Relaxed point defects in ZnO2 (Pnnm)

Each is one defect in a periodic cell, named by the atoms that it adds and removes. Nearby atoms may have rearranged, and its site needn't be the most stable one. Unless it was free, the lattice is the bulk crystal's, which may come from another functional.

One Zn vacancy (O48Zn23, charge -2), relaxed in r2SCAN:
71
Lattice="-7.7014 4.8587 3.1419 -7.7014 -4.8587 3.1419 7.7014 0 6.2839" pbc="T T T"
O -2.568 -0.441 1.609
O -1.393 0.461 1.665
Zn 0.007 -0.003 3.018
O -3.221 -2.867 3.125
O -7.079 -2.784 3.138
Zn -7.7 0.001 3.14
Zn -3.872 -0.002 3.13
O -7.103 1.935 3.139
O -3.249 1.994 3.139
O -4.439 -2.006 3.151
O -4.448 2.875 3.151
Zn -9.588 -2.47 4.677
Zn -5.827 -2.481 4.684
Zn -1.929 -2.442 4.716
O -10.213 -0.463 4.723
O -6.361 -0.431 4.732
O -2.528 -0.437 4.707
O 1.311 -0.43 4.702
O -9.021 0.429 4.741
O -1.32 0.434 4.701
O 2.519 0.44 4.726
O -5.168 0.458 4.716
Zn -1.932 2.421 4.699
Zn -9.58 2.472 4.677
Zn -5.814 2.475 4.681
O -5.122 -4.42 4.751
O -6.306 4.402 4.787
O -7.094 -2.859 6.308
O 0.601 -2.854 6.257
O -3.254 -2.842 6.28
O -8.296 -1.983 6.29
O -4.47 -1.982 6.265
O -0.603 -1.981 6.277
Zn -11.585 0.008 6.269
Zn -7.691 -0.002 6.304
Zn -3.85 0.001 6.281
Zn -0.007 0.004 6.261
Zn 3.887 -0.007 6.294
O -7.095 1.983 6.286
O -3.228 1.983 6.299
O 0.597 1.985 6.274
O -4.444 2.843 6.284
O -8.299 2.856 6.307
O -0.604 2.861 6.256
O -1.393 -4.4 7.777
O -2.531 -0.455 7.846
O -10.216 -0.439 7.837
O 1.323 -0.427 7.823
O -1.337 0.434 7.832
O 2.515 0.465 7.839
Zn -5.77 2.443 7.848
O -2.576 4.422 7.811
Zn -1.883 -2.472 7.883
Zn 1.882 -2.471 7.888
Zn -5.767 -2.421 7.865
O -6.379 -0.432 7.864
O -9.008 0.432 7.862
O -5.171 0.439 7.855
Zn -1.873 2.483 7.881
Zn 1.89 2.472 7.886
O -3.25 -2.874 9.413
O -4.449 -1.993 9.424
O -0.595 -1.933 9.425
Zn -11.551 0.001 9.422
Zn -3.827 0.003 9.431
O -3.26 2.007 9.414
O -0.619 2.786 9.426
O -4.477 2.868 9.44
Zn -7.703 0.005 9.548
O -6.306 -0.458 10.903
O -5.128 0.443 10.954

One Zn vacancy (O48Zn23, charge -4), loosely relaxed in r2SCAN:
71
Lattice="-7.7014 4.8587 3.1419 -7.7014 -4.8587 3.1419 7.7014 0 6.2839" pbc="T T T"
O -2.536 -0.468 1.623
O -1.41 0.496 1.696
Zn 0.001 0.02 3.029
O -3.213 -2.877 3.106
O -7.101 -2.823 3.123
O -4.428 -2.011 3.133
Zn -3.852 -0.019 3.152
O -7.037 2.05 3.164
O -3.258 1.958 3.206
O -4.466 2.822 3.222
Zn -5.849 -2.503 4.635
O -5.114 -4.441 4.711
Zn -9.641 -2.424 4.678
Zn -1.936 -2.44 4.71
O -10.439 -0.63 4.72
O -6.325 -0.455 4.702
O -2.514 -0.443 4.706
O 1.294 -0.414 4.743
O -1.313 0.436 4.7
O 2.523 0.43 4.72
O -8.807 0.59 4.74
Zn -9.513 2.428 4.659
Zn -1.924 2.419 4.714
Zn -5.812 2.451 4.731
O -5.131 0.43 4.756
O -6.303 4.395 4.813
O -3.303 -2.899 6.196
O -4.525 -2.053 6.168
Zn -11.556 -0.03 6.222
Zn -7.709 0.022 6.244
O 0.634 2.06 6.193
O -0.581 2.912 6.2
O -7.103 -2.86 6.287
O 0.588 -2.849 6.265
O -8.305 -1.983 6.285
O -0.614 -1.97 6.28
Zn -3.826 -0.026 6.341
Zn -0.025 0.048 6.329
Zn 3.909 -0.049 6.298
O -3.222 1.988 6.31
O -4.438 2.852 6.299
Zn -3.851 4.84 6.272
O -7.069 2.037 6.352
O -8.275 2.902 6.352
O -1.43 -4.345 7.737
Zn -5.742 -2.391 7.817
O -10.211 -0.441 7.841
O -6.422 -0.408 7.815
O -1.06 0.651 7.832
O -2.553 4.401 7.802
Zn 1.875 -2.47 7.89
Zn -1.953 -2.405 7.888
O -2.846 -0.696 7.85
O 1.376 -0.47 7.86
O -9.014 0.443 7.857
O 2.549 0.437 7.87
O -5.237 0.487 7.861
Zn -1.791 2.437 7.902
Zn -5.763 2.468 7.882
Zn 1.887 2.464 7.893
O -3.307 -2.962 9.437
O -0.597 -1.941 9.43
Zn -3.77 -0.052 9.418
Zn -0.082 0.064 9.407
O -3.248 2.007 9.409
O -0.538 2.926 9.447
O -4.529 -2.12 9.452
Zn -7.717 0.022 9.536
O -4.465 2.875 9.45
O -6.312 -0.451 10.867
O -5.16 0.468 10.92

One Zn vacancy (O48Zn23, charge -3, atomic moments summing to 0.9 μB), relaxed in r2SCAN:
71
Lattice="-7.7014 4.8587 3.1419 -7.7014 -4.8587 3.1419 7.7014 0 6.2839" pbc="T T T"
O -2.558 -0.449 1.624
O -1.388 0.459 1.671
Zn 0.008 -0.002 3.029
O -3.218 -2.873 3.116
O -7.082 -2.808 3.13
O -4.434 -2.013 3.136
Zn -3.866 -0.003 3.148
O -7.068 1.981 3.188
O -3.238 1.996 3.152
O -4.44 2.873 3.166
O -5.126 -4.433 4.744
Zn -9.592 -2.472 4.668
Zn -5.843 -2.487 4.657
Zn -1.933 -2.439 4.723
O -10.213 -0.463 4.734
O -6.374 -0.423 4.706
O -2.523 -0.436 4.698
O 1.296 -0.421 4.729
O -9.023 0.431 4.744
O -5.158 0.44 4.74
O -1.316 0.435 4.689
O 2.518 0.435 4.731
Zn -1.924 2.421 4.717
Zn -9.574 2.467 4.67
Zn -5.796 2.463 4.705
O -6.308 4.392 4.799
O -3.298 -2.881 6.22
O -4.518 -2.029 6.203
O 0.63 2.043 6.226
O -0.581 2.903 6.222
O -7.104 -2.857 6.294
O 0.595 -2.855 6.253
O -8.309 -1.986 6.283
O -0.606 -1.975 6.275
Zn -11.588 0.005 6.262
Zn -7.696 -0.005 6.284
Zn -3.82 -0.017 6.325
Zn -0.025 0.038 6.313
Zn 3.898 -0.023 6.298
O -7.102 1.987 6.301
O -3.231 1.99 6.3
O -8.305 2.859 6.313
O -4.448 2.853 6.286
Zn -3.846 4.847 6.289
O -1.418 -4.353 7.747
Zn -5.74 -2.399 7.847
O -2.776 -0.653 7.848
O 1.379 -0.465 7.834
O -10.222 -0.44 7.831
O -6.408 -0.422 7.844
O -9.019 0.437 7.845
O -5.228 0.479 7.846
O -1.107 0.619 7.831
O -2.554 4.407 7.815
Zn 1.885 -2.482 7.879
Zn -1.933 -2.414 7.883
O 2.544 0.454 7.864
Zn -1.815 2.443 7.902
Zn -5.776 2.458 7.86
Zn 1.873 2.461 7.897
O -0.587 -1.94 9.431
Zn -3.807 -0.027 9.381
Zn -0.034 0.026 9.371
O -3.252 2.005 9.413
O -4.467 2.872 9.443
O -3.274 -2.915 9.461
O -4.485 -2.055 9.479
Zn -7.707 0.02 9.546
O -0.571 2.855 9.479
O -6.297 -0.451 10.892
O -5.108 0.436 10.925

One Zn vacancy (O48Zn23, charge -5, atomic moments summing to 0.9 μB), loosely relaxed in r2SCAN:
71
Lattice="-7.7014 4.8587 3.1419 -7.7014 -4.8587 3.1419 7.7014 0 6.2839" pbc="T T T"
O -2.539 -0.474 1.637
O -1.411 0.488 1.699
Zn 0.005 0.029 3.035
O -3.216 -2.884 3.097
O -7.109 -2.843 3.124
O -4.43 -2.018 3.122
Zn -3.867 -0.022 3.165
O -3.257 1.949 3.22
O -7.032 2.097 3.207
O -4.468 2.807 3.237
Zn -5.86 -2.505 4.623
O -5.118 -4.454 4.693
Zn -9.637 -2.436 4.679
Zn -1.937 -2.436 4.709
O -10.445 -0.666 4.736
O -6.324 -0.453 4.694
O -2.512 -0.442 4.699
O -1.311 0.437 4.688
O 2.531 0.43 4.716
Zn -9.517 2.43 4.656
Zn -5.807 2.444 4.746
Zn -1.918 2.417 4.718
O 1.291 -0.397 4.752
O -5.119 0.419 4.781
O -8.785 0.623 4.752
O -6.308 4.39 4.819
O -3.318 -2.936 6.141
O -4.543 -2.102 6.108
O 0.661 2.11 6.132
Zn -11.564 -0.041 6.208
Zn -7.708 0.015 6.242
O -0.561 2.95 6.151
O -7.094 -2.856 6.288
O 0.579 -2.843 6.256
O -8.303 -1.987 6.282
O -0.623 -1.96 6.283
Zn 3.894 -0.061 6.305
Zn -0.034 0.083 6.349
O -3.22 1.997 6.31
O -4.44 2.86 6.296
Zn -3.854 4.83 6.261
Zn -3.795 -0.029 6.371
O -7.07 2.051 6.367
O -8.277 2.914 6.359
O -1.432 -4.331 7.724
Zn -5.657 -2.342 7.816
O -10.212 -0.444 7.833
O -6.411 -0.384 7.799
O -9.02 0.447 7.849
O -0.98 0.756 7.825
O -2.544 4.4 7.799
Zn 1.868 -2.495 7.884
Zn -1.975 -2.401 7.891
O -2.995 -0.837 7.85
O 1.383 -0.517 7.863
O 2.541 0.41 7.891
O -5.251 0.541 7.86
Zn 1.837 2.438 7.904
Zn -5.769 2.493 7.89
Zn -1.752 2.462 7.902
O -0.596 -1.944 9.434
Zn -3.721 -0.077 9.407
Zn -0.127 0.094 9.382
O -3.237 2.006 9.397
O -3.315 -3.006 9.492
O -4.546 -2.183 9.528
Zn -7.705 0.038 9.518
O -4.457 2.874 9.453
O -0.519 2.99 9.49
O -6.318 -0.451 10.859
O -5.153 0.461 10.901

One O vacancy (O47Zn24, charge -2), loosely relaxed in r2SCAN:
71
Lattice="-7.7014 4.8587 3.1419 -7.7014 -4.8587 3.1419 7.7014 0 6.2839" pbc="T T T"
O -2.712 -0.593 1.591
O -1.093 0.6 1.558
Zn -7.665 -0.135 3.144
Zn -3.839 -0.027 3.09
Zn -0.029 0.015 3.103
O -7.102 1.933 3.132
O -3.237 1.995 3.115
O -4.44 2.874 3.123
O -3.344 -2.885 3.186
O -7.578 -2.162 3.179
O -4.574 -2.035 3.181
Zn 3.852 0.003 3.191
Zn -6.01 -2.417 4.615
O -5.209 -4.387 4.728
Zn -9.5 -2.458 4.656
Zn -1.979 -2.423 4.722
O -10.185 -0.498 4.718
O -2.535 -0.431 4.717
O 1.284 -0.401 4.658
O -9.016 0.427 4.696
O -5.119 0.468 4.705
O -1.342 0.458 4.709
O 2.47 0.49 4.723
Zn -9.691 2.445 4.706
Zn -5.796 2.42 4.675
Zn -1.957 2.441 4.7
O -6.368 4.399 4.666
O -6.343 -0.369 4.774
O 0.611 -2.778 6.216
O -0.603 -1.925 6.228
O -3.287 1.944 6.233
O -4.498 2.81 6.221
O -3.259 -2.852 6.296
O -7.087 -2.798 6.32
O -4.468 -1.979 6.264
O -8.293 -1.931 6.321
Zn 3.939 -0.073 6.274
Zn -11.582 -0.004 6.288
Zn -7.697 0.045 6.311
Zn -3.848 -0.034 6.301
Zn -0.007 0.049 6.259
Zn 7.607 -0.018 6.281
O -7.115 2.013 6.287
O 0.594 2.024 6.26
O -8.342 2.861 6.286
O -0.625 2.884 6.283
O -10.251 -0.431 7.834
O 1.338 -0.372 7.774
O 2.538 0.494 7.79
Zn 1.928 2.42 7.841
O -2.814 4.209 7.832
O -0.996 -4.177 7.902
Zn -1.801 -2.458 7.892
Zn -5.744 -2.388 7.85
O -2.479 -0.495 7.878
O -6.397 -0.411 7.908
O -5.175 0.44 7.87
O -1.317 0.441 7.886
O -9.054 0.455 7.85
Zn -5.737 2.476 7.854
Zn -1.989 2.471 7.869
Zn 1.704 -2.416 7.952
O -3.184 -2.847 9.415
O -4.403 -1.977 9.425
O -0.607 2.814 9.434
Zn -7.747 0.042 9.485
Zn -3.856 -0.016 9.456
O -3.315 1.914 9.454
O -4.546 2.753 9.498
O -6.349 -0.494 11.035
O -5.213 0.461 11.039

One O vacancy (O47Zn24, charge -4), loosely relaxed in r2SCAN:
71
Lattice="-7.7014 4.8587 3.1419 -7.7014 -4.8587 3.1419 7.7014 0 6.2839" pbc="T T T"
O -1.366 0.446 1.548
O -2.6 -0.393 1.589
O -3.098 2.054 3.136
O -4.341 2.894 3.109
O -3.372 -2.764 3.2
O -4.606 -1.923 3.194
Zn 0.04 -0.098 3.169
Zn -3.835 0.027 3.207
O -7.092 2.017 3.177
Zn -7.695 -0.043 3.293
Zn -1.186 2.548 4.492
O -8.061 -1.449 4.634
O -6.375 4.403 4.602
O -5.267 -4.323 4.664
Zn -9.646 -2.388 4.708
O -10.356 -0.241 4.711
O -6.17 -0.216 4.718
O 2.521 0.413 4.75
O -4.967 0.643 4.73
Zn -5.708 2.487 4.714
Zn -6.318 -2.419 4.789
Zn -2.083 -2.377 4.813
O 1.396 -0.561 4.789
O -2.556 -0.421 4.827
O -1.312 0.402 4.786
O -9.199 0.685 4.762
Zn -9.697 2.56 4.777
Zn -7.747 0.003 6.134
Zn -3.874 -4.827 6.241
O -7.126 2.015 6.228
O -3.172 2.081 6.208
O -3.355 -2.876 6.33
O -4.548 -1.975 6.273
O -0.589 -2.015 6.265
Zn 0.042 -0.049 6.307
Zn 3.822 0.005 6.259
Zn -11.572 0.083 6.314
O -8.328 2.902 6.32
O -4.403 2.922 6.267
Zn -3.873 0.037 6.4
O 0.644 1.885 6.424
O -7.28 -3.153 6.456
O -0.613 2.671 6.499
O -1.37 -4.542 7.735
Zn -5.917 -2.386 7.748
O -7.251 -0.949 7.681
O -10.203 -0.461 7.797
O -9.184 0.621 7.81
Zn -5.673 2.284 7.823
O -2.603 4.353 7.803
Zn 1.821 -2.494 7.894
O 1.336 -0.438 7.924
O 2.539 0.444 7.905
O -4.953 0.52 7.897
Zn -2.012 2.335 7.874
Zn 1.973 2.424 7.863
Zn -1.527 -2.522 8.04
O -2.358 -0.656 7.956
O -1.245 0.334 7.984
O 0.235 -2.934 8.94
Zn -7.709 -0.03 9.284
O -7.108 1.944 9.272
O -3.161 -2.902 9.439
O -4.399 -2.049 9.392
Zn -3.885 0.013 9.374
O -3.232 2.086 9.505
O -4.471 2.903 9.505
O -0.592 2.904 9.462
O -6.38 -0.506 10.893
O -5.198 0.391 10.99
Zn -7.709 0.037 12.475

One O vacancy (O47Zn24, charge -3, atomic moments summing to 0.9 μB), loosely relaxed in r2SCAN:
71
Lattice="-7.7014 4.8587 3.1419 -7.7014 -4.8587 3.1419 7.7014 0 6.2839" pbc="T T T"
O -2.768 -0.654 1.588
O -1.089 0.605 1.593
Zn -3.869 -0.042 3.066
Zn -0.036 0.021 3.107
O -7.101 1.922 3.13
O -3.22 1.983 3.097
O -4.429 2.855 3.118
O -3.41 -2.896 3.176
O -4.656 -2.061 3.165
Zn -7.694 -0.063 3.179
O -7.647 -1.979 3.503
Zn -9.354 -2.411 4.572
O 1.292 -0.376 4.641
O -5.205 -4.393 4.741
Zn -6.003 -2.368 4.673
Zn -1.993 -2.424 4.651
O -10.204 -0.49 4.73
O -2.55 -0.43 4.702
O -5.064 0.522 4.729
O -1.355 0.456 4.708
O 2.498 0.492 4.719
Zn -9.747 2.418 4.702
Zn -5.783 2.434 4.665
Zn -1.957 2.437 4.684
O -6.366 4.392 4.666
O -6.296 -0.301 4.813
O -9.056 0.461 4.763
O 0.593 -2.733 6.024
O -0.639 -1.911 6.109
Zn 3.966 -0.148 6.228
O -7.119 2.015 6.234
O -3.27 1.967 6.239
O -4.479 2.832 6.222
O -8.344 2.863 6.244
O -3.265 -2.856 6.256
O -4.465 -1.972 6.277
Zn -11.62 -0.012 6.281
Zn -3.831 -0.019 6.306
Zn -0.019 0.025 6.259
Zn -7.684 0.052 6.333
O 0.59 1.995 6.261
O -0.613 2.882 6.293
O -7.082 -2.79 6.374
O -8.28 -1.916 6.381
Zn -3.8 4.834 6.364
Zn -1.895 -2.574 7.801
O 1.263 -0.455 7.788
O -10.252 -0.432 7.823
O 2.485 0.395 7.78
Zn 1.98 2.334 7.83
Zn -5.717 2.495 7.818
O -2.618 4.35 7.812
Zn -5.744 -2.394 7.877
O -2.493 -0.52 7.859
O -6.398 -0.416 7.923
O -5.173 0.43 7.867
O -1.343 0.432 7.88
O -9.055 0.452 7.901
Zn -2.01 2.526 7.852
O -0.434 -3.768 8.02
Zn 1.312 -2.585 8.037
O -3.157 -2.873 9.388
O -4.376 -2.001 9.422
O -3.309 1.9 9.392
O -0.617 2.788 9.428
Zn -3.872 -0.02 9.46
O -4.541 2.735 9.451
Zn -0.166 4.761 9.457
Zn -7.762 0.047 9.556
O -6.309 -0.637 10.981
O -5.265 0.421 11.027

One interstitial Zn atom (O48Zn25, charge +2), loosely relaxed in r2SCAN:
73
Lattice="-7.7014 4.8587 3.1419 -7.7014 -4.8587 3.1419 7.7014 0 6.2839" pbc="T T T"
O -2.561 -0.432 1.577
O -1.334 0.401 1.588
O -7.033 -2.864 3.131
O -3.224 -2.809 3.135
O -4.501 -1.974 3.144
Zn -3.87 0.017 3.137
O -7.098 2.039 3.138
O -3.236 2.008 3.142
Zn -0.033 -0.025 3.18
O -4.516 2.837 3.15
Zn 3.825 0.009 3.255
O -10.139 -0.446 4.515
Zn -9.523 -2.546 4.569
Zn -1.933 -2.395 4.745
O -6.407 -0.362 4.697
O -2.576 -0.436 4.696
O 1.304 -0.421 4.727
O -1.35 0.399 4.708
O -8.984 0.473 4.689
O -5.178 0.468 4.704
Zn -5.825 2.427 4.747
Zn -9.616 2.468 4.681
O -6.461 4.418 4.74
O 2.492 0.469 4.764
O -5.306 -4.382 4.919
Zn -5.929 -2.272 4.866
Zn -1.844 2.316 4.853
O 0.557 -2.849 6.246
O -3.309 -2.87 6.252
O -7.204 -2.836 6.324
O -8.41 -1.958 6.297
O -4.497 -1.977 6.302
O -0.634 -1.965 6.283
Zn -10.712 -0.766 6.252
Zn -7.654 0.036 6.307
Zn -3.869 0.011 6.268
Zn -0.022 0.017 6.278
Zn 3.832 0.023 6.298
Zn 7.61 -0.001 6.263
Zn -12.464 0.818 6.319
O -7.13 2.005 6.294
O -3.269 2.007 6.3
O 0.592 1.999 6.289
O -8.346 2.856 6.291
O -4.459 2.898 6.263
O -0.599 2.883 6.324
Zn 1.806 -2.276 7.714
Zn -1.963 -2.413 7.819
O -2.531 -0.433 7.806
O -5.202 0.462 7.814
O -1.341 0.457 7.841
Zn 1.892 2.428 7.829
Zn -5.785 2.453 7.829
O -1.351 -4.389 7.855
Zn -5.782 -2.413 7.895
O -6.387 -0.434 7.851
O 1.304 -0.363 7.856
O -9.019 0.473 7.877
O 2.531 0.47 7.867
Zn -1.955 2.444 7.883
O -2.536 4.432 7.896
O -10.188 -0.433 8.009
Zn -3.864 0.024 9.319
O -3.247 -2.846 9.409
O -0.541 -1.987 9.389
Zn -7.722 0.015 9.419
Zn -0.008 0.06 9.393
O -3.282 1.996 9.449
O -4.471 2.887 9.411
O -0.611 2.89 9.418
O -4.436 -1.954 9.46
O -5.258 0.466 10.843
O -6.429 -0.438 10.97

One interstitial Zn atom (O48Zn25, charge -2), loosely relaxed in r2SCAN:
73
Lattice="-7.7014 4.8587 3.1419 -7.7014 -4.8587 3.1419 7.7014 0 6.2839" pbc="T T T"
O -2.611 -0.374 1.526
O -1.431 0.523 1.562
Zn 0.052 -0.044 3.033
O -7.067 -2.87 3.126
O -7.202 1.847 3.117
O -3.272 2.046 3.128
O -3.052 -2.474 3.182
O -4.362 -1.791 3.167
Zn -3.862 0.12 3.158
O -4.559 2.824 3.159
O -4.689 -4.097 4.613
Zn -1.917 2.409 4.641
O -6.846 4.101 4.585
Zn -9.628 -2.405 4.716
Zn -5.669 -2.45 4.718
O -10.102 -0.472 4.74
O -6.335 -0.481 4.733
O 1.314 -0.428 4.676
O -1.278 0.455 4.662
O 2.501 0.467 4.677
Zn -5.91 2.421 4.74
Zn -9.625 2.473 4.691
O -2.517 -0.359 4.751
O -8.93 0.44 4.756
O -5.194 0.472 4.762
Zn -1.89 -2.361 4.851
Zn -3.896 -4.816 6.186
Zn 3.795 0.049 6.245
O 0.555 1.938 6.181
O -3.279 2.013 6.208
O -0.649 2.8 6.172
O -7.063 -2.883 6.25
O 0.638 -2.856 6.322
O -8.258 -1.994 6.257
Zn -13.389 -0.089 6.287
Zn -7.631 -0.029 6.318
Zn -3.847 0.045 6.318
Zn -0.007 -0.011 6.254
Zn -11.043 0.4 6.314
O -4.483 2.889 6.256
O -3.189 -2.762 6.397
O -0.565 -1.978 6.369
O -4.402 -1.91 6.367
O -7.103 1.944 6.389
O -8.323 2.782 6.407
Zn -1.949 2.421 7.725
Zn -5.768 -2.412 7.846
O -10.069 -0.456 7.845
O 1.335 -0.464 7.816
O -1.33 0.409 7.831
O 2.48 0.486 7.824
Zn 1.793 2.431 7.817
O -2.633 4.446 7.768
O -1.461 -4.361 7.851
Zn -1.935 -2.372 7.938
Zn 2.034 -2.431 7.859
O -6.339 -0.436 7.884
O -2.566 -0.412 7.915
O -8.898 0.458 7.938
O -5.154 0.461 7.901
Zn -5.767 2.447 7.867
O -3.223 2.109 9.3
O -4.446 2.943 9.342
O -0.58 -1.995 9.444
Zn 0.016 -0.072 9.414
O -0.777 2.591 9.373
Zn -0.4 4.634 9.398
O -3.29 -2.835 9.457
O -4.485 -1.946 9.456
Zn -7.638 -0.017 9.518
Zn -3.891 0.073 9.54
O -6.795 -0.718 11.077
O -4.671 0.784 11.141

One interstitial Zn atom (O48Zn25, charge -4, atomic moments summing to 1.8 μB), loosely relaxed in r2SCAN:
73
Lattice="-7.7014 4.8587 3.1419 -7.7014 -4.8587 3.1419 7.7014 0 6.2839" pbc="T T T"
O -2.616 -0.451 1.485
O -1.445 0.452 1.49
Zn 0.009 -0.047 3.031
O -6.832 -3.081 3.118
Zn -3.834 0.148 3.144
O -7.246 1.802 3.112
O -3.003 1.866 3.097
O -3.059 -2.563 3.189
O -4.313 -1.785 3.172
O -4.724 3.103 3.17
Zn -1.915 2.359 4.601
O -6.881 4.11 4.609
O -4.682 -4.107 4.668
Zn -5.697 -2.467 4.673
Zn -9.631 -2.419 4.712
O -6.318 -0.479 4.724
O 1.307 -0.438 4.68
O -1.237 0.375 4.693
O -5.184 0.492 4.74
O 2.495 0.452 4.701
Zn -9.633 2.435 4.711
Zn -5.868 2.472 4.68
Zn -1.92 -2.416 4.848
O -10.113 -0.434 4.795
O -2.488 -0.418 4.777
O -8.941 0.467 4.802
O -0.661 2.76 6.135
Zn -3.9 -4.826 6.21
O 0.561 1.922 6.201
O -3.283 2.006 6.216
O -7.029 -2.899 6.268
O 0.63 -2.862 6.297
O -8.192 -1.976 6.272
Zn -13.483 0.011 6.283
Zn -7.625 -0.025 6.295
Zn -3.861 0.042 6.284
Zn 0.001 -0.026 6.287
Zn 3.773 0.038 6.273
Zn -11.145 0.205 6.348
O -4.489 2.878 6.271
O -3.195 -2.745 6.433
O -0.577 -1.991 6.35
O -4.418 -1.908 6.37
O -7.084 1.938 6.366
O -8.316 2.758 6.426
Zn -1.941 2.431 7.715
O -1.509 -4.35 7.809
O 1.327 -0.473 7.827
O -1.373 0.434 7.792
O 2.462 0.496 7.843
O -2.661 4.43 7.771
Zn 2.009 -2.453 7.888
Zn -5.78 -2.42 7.856
O -10.05 -0.493 7.901
O -6.351 -0.436 7.869
O -2.624 -0.359 7.877
O -8.898 0.444 7.937
O -5.165 0.456 7.889
Zn -5.781 2.438 7.855
Zn 1.844 2.484 7.9
Zn -1.941 -2.341 7.967
O -3.245 2.116 9.282
O -4.477 2.936 9.343
O -3.367 -2.867 9.438
O -4.53 -1.944 9.444
Zn -0.023 -0.129 9.423
O -0.801 2.576 9.377
Zn -0.422 4.66 9.361
O -0.854 -1.847 9.471
Zn -7.657 -0.018 9.498
Zn -3.87 0.065 9.541
O -6.88 -0.738 11.042
O -4.683 0.767 11.1

One interstitial Zn atom (O48Zn25, charge -1, atomic moments summing to 0.9 μB), loosely relaxed in r2SCAN:
73
Lattice="-7.7014 4.8587 3.1419 -7.7014 -4.8587 3.1419 7.7014 0 6.2839" pbc="T T T"
O -2.605 -0.385 1.541
O -1.426 0.511 1.579
O -7.062 -2.877 3.126
Zn 0.048 -0.025 3.055
O -7.192 1.875 3.118
O -3.272 2.06 3.135
O -3.064 -2.526 3.177
O -4.364 -1.822 3.157
Zn -3.858 0.113 3.161
O -4.548 2.849 3.156
O -4.735 -4.136 4.587
O -6.802 4.148 4.568
Zn -9.628 -2.406 4.716
Zn -5.679 -2.421 4.716
O -10.106 -0.459 4.72
O -6.338 -0.468 4.724
O -2.514 -0.364 4.742
O 1.316 -0.426 4.674
O -8.928 0.444 4.745
O -1.281 0.463 4.674
O 2.506 0.465 4.674
Zn -5.886 2.411 4.734
Zn -1.908 2.413 4.667
Zn -9.614 2.47 4.697
Zn -1.869 -2.347 4.829
O -5.184 0.468 4.753
Zn -3.893 -4.822 6.197
O -7.066 -2.879 6.249
O -3.277 2.013 6.22
O 0.564 1.959 6.205
O -0.635 2.83 6.213
O 0.636 -2.861 6.321
O -8.264 -1.994 6.262
O -4.412 -1.929 6.346
Zn -13.411 -0.055 6.286
Zn -7.623 -0.026 6.313
Zn -3.848 0.036 6.312
Zn -0.004 -0.002 6.259
Zn 3.789 0.048 6.256
Zn -11.021 0.345 6.307
O -4.48 2.891 6.257
O -3.207 -2.793 6.356
O -0.563 -1.98 6.361
O -7.095 1.958 6.368
O -8.304 2.81 6.374
O -1.462 -4.377 7.83
Zn -5.77 -2.413 7.848
O 1.332 -0.452 7.82
O -1.334 0.408 7.834
O 2.489 0.481 7.833
Zn -1.965 2.398 7.756
Zn 1.817 2.423 7.823
O -2.631 4.428 7.783
Zn -1.945 -2.379 7.908
Zn 2.02 -2.41 7.854
O -10.075 -0.445 7.864
O -6.343 -0.435 7.893
O -2.565 -0.423 7.898
O -8.906 0.469 7.924
O -5.156 0.459 7.903
Zn -5.768 2.447 7.867
O -3.239 2.079 9.344
O -0.582 -2.009 9.434
Zn 0.015 -0.064 9.406
O -0.763 2.626 9.379
O -4.451 2.929 9.365
Zn -0.454 4.659 9.401
O -3.283 -2.834 9.453
O -4.48 -1.949 9.455
Zn -7.647 -0.011 9.509
Zn -3.884 0.055 9.52
O -6.773 -0.686 11.108
O -4.714 0.742 11.154

One interstitial Zn atom (O48Zn25, charge -3, atomic moments summing to 2.7 μB), relaxed in r2SCAN:
73
Lattice="-7.7014 4.8587 3.1419 -7.7014 -4.8587 3.1419 7.7014 0 6.2839" pbc="T T T"
O -2.61 -0.454 1.504
O -1.438 0.442 1.52
O -6.84 -3.091 3.126
Zn 0.01 -0.027 3.06
O -7.241 1.832 3.117
O -3.003 1.874 3.105
O -3.076 -2.614 3.183
O -4.318 -1.816 3.167
Zn -3.831 0.136 3.151
O -4.719 3.112 3.162
O -4.721 -4.145 4.647
Zn -1.909 2.366 4.62
O -6.846 4.15 4.614
Zn -9.631 -2.419 4.712
Zn -5.716 -2.447 4.673
O -6.325 -0.468 4.717
O 1.308 -0.436 4.686
O -1.241 0.39 4.709
O -5.18 0.487 4.733
O 2.498 0.451 4.697
Zn -9.632 2.436 4.712
Zn -5.848 2.461 4.677
Zn -1.9 -2.398 4.816
O -10.119 -0.424 4.765
O -2.485 -0.417 4.767
O -8.946 0.47 4.783
Zn -3.896 -4.83 6.224
Zn 7.257 -0.148 6.225
O 0.565 1.943 6.222
O -3.281 2.007 6.226
O -0.65 2.792 6.175
O -7.034 -2.89 6.273
O 0.624 -2.865 6.297
O -8.2 -1.971 6.276
O -0.579 -1.991 6.341
O -4.422 -1.927 6.347
Zn -13.486 0.01 6.283
Zn -7.621 -0.02 6.289
Zn -3.862 0.034 6.273
Zn 0.005 -0.02 6.296
Zn 3.768 0.032 6.281
Zn -11.118 0.154 6.345
O -7.078 1.951 6.347
O -4.484 2.881 6.271
O -3.207 -2.777 6.393
O -8.301 2.785 6.389
Zn -1.96 2.414 7.747
O -1.501 -4.367 7.794
O 1.325 -0.468 7.835
O -1.372 0.434 7.801
O -2.654 4.417 7.786
Zn -5.78 -2.42 7.855
Zn -1.947 -2.352 7.95
Zn 1.989 -2.445 7.891
O -10.058 -0.477 7.918
O -6.354 -0.434 7.874
O -2.616 -0.374 7.86
O -8.907 0.457 7.922
O -5.165 0.454 7.883
O 2.469 0.489 7.851
Zn -5.781 2.438 7.855
Zn 1.858 2.469 7.897
O -3.259 2.089 9.319
O -3.361 -2.872 9.434
O -4.526 -1.953 9.439
Zn -0.024 -0.118 9.416
O -0.785 2.627 9.383
O -4.482 2.923 9.363
O -0.854 -1.855 9.464
Zn -7.666 -0.013 9.483
Zn -3.868 0.043 9.506
O -6.842 -0.695 11.061
O -4.716 0.724 11.095
